Relaxed crystal structures

LaMnFeGe2 (Cmme), relaxed in r2SCAN:
{"group": "Cmme", "cell": {"a": 5.91, "b": 10.846, "c": 5.934}, "sites": [["La", "4g", 0, 0.25, 0.2472], ["Mn", "4a", 0.25, 0, 0], ["Fe", "4b", 0.25, 0, 0.5], ["Ge", "8m", 0, 0.1252, 0.734]]}

CaMnFeGe2 (Cmme), relaxed in r2SCAN:
{"group": "Cmme", "cell": {"a": 5.783, "b": 10.875, "c": 5.816}, "sites": [["Ca", "4g", 0, 0.25, 0.2458], ["Mn", "4a", 0.25, 0, 0], ["Fe", "4b", 0.25, 0, 0.5], ["Ge", "8m", 0, 0.1272, 0.7322]]}

Ca3Mn2FeGe3 (Cmme), relaxed in r2SCAN:
{"group": "Cmme", "cell": {"a": 5.921, "b": 17.899, "c": 7.139}, "sites": [["Ca", "4g", 0, 0.25, 0.6646], ["Ca", "8m", 0, 0.0832, 0.3321], ["Mn", "8j", 0.25, 0.1669, 0], ["Fe", "4a", 0.25, 0, 0], ["Ge", "4g", 0, 0.25, 0.2198], ["Ge", "8m", 0, 0.0814, 0.7859]]}

Ca3Mn2FeGe3 (Pmmn), relaxed in r2SCAN:
{"group": "Pmmn", "origin": 2, "cell": {"a": 12.623, "b": 4.204, "c": 7.099}, "sites": [["Ca", "2a", 0.25, 0.25, 0.6716], ["Ca", "4f", 0.5852, 0.25, 0.667], ["Fe", "2b", 0.25, 0.75, -0.0017], ["Mn", "4f", 0.4184, 0.25, -0.0017], ["Ge", "2a", 0.25, 0.25, 0.2053], ["Ge", "4f", 0.5855, 0.25, 0.2176]]}

Mg3Mn2FeGe3 (Pmmn), relaxed in r2SCAN:
{"group": "Pmmn", "origin": 2, "cell": {"a": 11.801, "b": 3.935, "c": 6.556}, "sites": [["Mg", "2a", 0.25, 0.25, 0.665], ["Mg", "4f", 0.5834, 0.25, 0.662], ["Fe", "2b", 0.25, 0.75, 0.0021], ["Mn", "4f", 0.4136, 0.25, 0.0009], ["Ge", "2a", 0.25, 0.25, 0.2462], ["Ge", "4f", 0.5836, 0.25, 0.2436]]}

Ba2Mn3FeGe4 (P42/nnm), relaxed in r2SCAN:
{"group": "P4_2/nnm", "origin": 1, "cell": {"a": 6.176, "c": 11.54}, "sites": [["Ba", "4e", 0.25, 0.25, 0.25], ["Fe", "2a", 0, 0, 0], ["Mn", "2b", 0, 0, 0.5], ["Mn", "4c", 0, 0.5, 0], ["Ge", "8m", 0.2432, 0.2432, 0.8869]]}

Mn4FeGe (I41/amd), relaxed in r2SCAN:
{"group": "I4_1/amd", "origin": 1, "cell": {"a": 4.303, "c": 17.299}, "sites": [["Ge", "4a", 0, 0, 0], ["Fe", "4b", 0, 0, 0.5], ["Mn", "8e", 0, 0, 0.1672], ["Mn", "8e", 0, 0, 0.3338]]}

Mn8FeGe (I41/amd), relaxed in r2SCAN:
{"group": "I4_1/amd", "origin": 1, "cell": {"a": 4.14, "c": 32.569}, "sites": [["Ge", "4a", 0, 0, 0], ["Fe", "4b", 0, 0, 0.5], ["Mn", "8e", 0, 0, 0.0993], ["Mn", "8e", 0, 0, 0.2023], ["Mn", "8e", 0, 0, 0.2971], ["Mn", "8e", 0, 0, 0.4035]]}

Mn8FeGe (P4/nmm), relaxed in r2SCAN:
{"group": "P4/nmm", "origin": 2, "cell": {"a": 3.949, "c": 17.732}, "sites": [["Mn", "2a", 0.75, 0.25, 0], ["Ge", "2c", 0.25, 0.25, 0.1036], ["Mn", "2c", 0.25, 0.25, 0.9023], ["Mn", "4f", 0.75, 0.25, 0.2015], ["Mn", "2c", 0.25, 0.25, 0.305], ["Mn", "2c", 0.25, 0.25, 0.6967], ["Mn", "4f", 0.75, 0.25, 0.4041], ["Fe", "2c", 0.25, 0.25, 0.5]]}

Mn8FeGe (P21), relaxed in r2SCAN:
{"group": "P2_1", "cell": {"a": 6.598, "b": 6.527, "c": 6.468, "beta": 89.91}, "sites": [["Fe", "2a", 0.0989, 0.064, 0.7926], ["Mn", "2a", 0.6853, 0.5819, 0.5578], ["Ge", "2a", 0.0425, 0.1852, 0.1851], ["Mn", "2a", 0.4421, 0.1184, 1.0319], ["Mn", "2a", 0.2023, 0.4298, 0.9428], ["Mn", "2a", 0.5635, 0.8289, 0.3185], ["Mn", "2a", 0.7947, 0.3139, 0.8894], ["Mn", "2a", 0.3113, 0.7324, 0.657], ["Mn", "2a", -0.038, 0.8863, 0.4471], ["Mn", "2a", 0.3433, 0.4821, 0.3077]]}

Mn8FeGe (P4/n), relaxed in r2SCAN:
{"group": "P4/n", "origin": 2, "cell": {"a": 6.784, "c": 6.087}, "sites": [["Ge", "2c", 0.25, 0.25, 0.1324], ["Fe", "2c", 0.25, 0.25, 0.619], ["Mn", "8g", 0.6556, 0.0446, 0.1285], ["Mn", "8g", 0.6491, 0.0497, 0.6214]]}
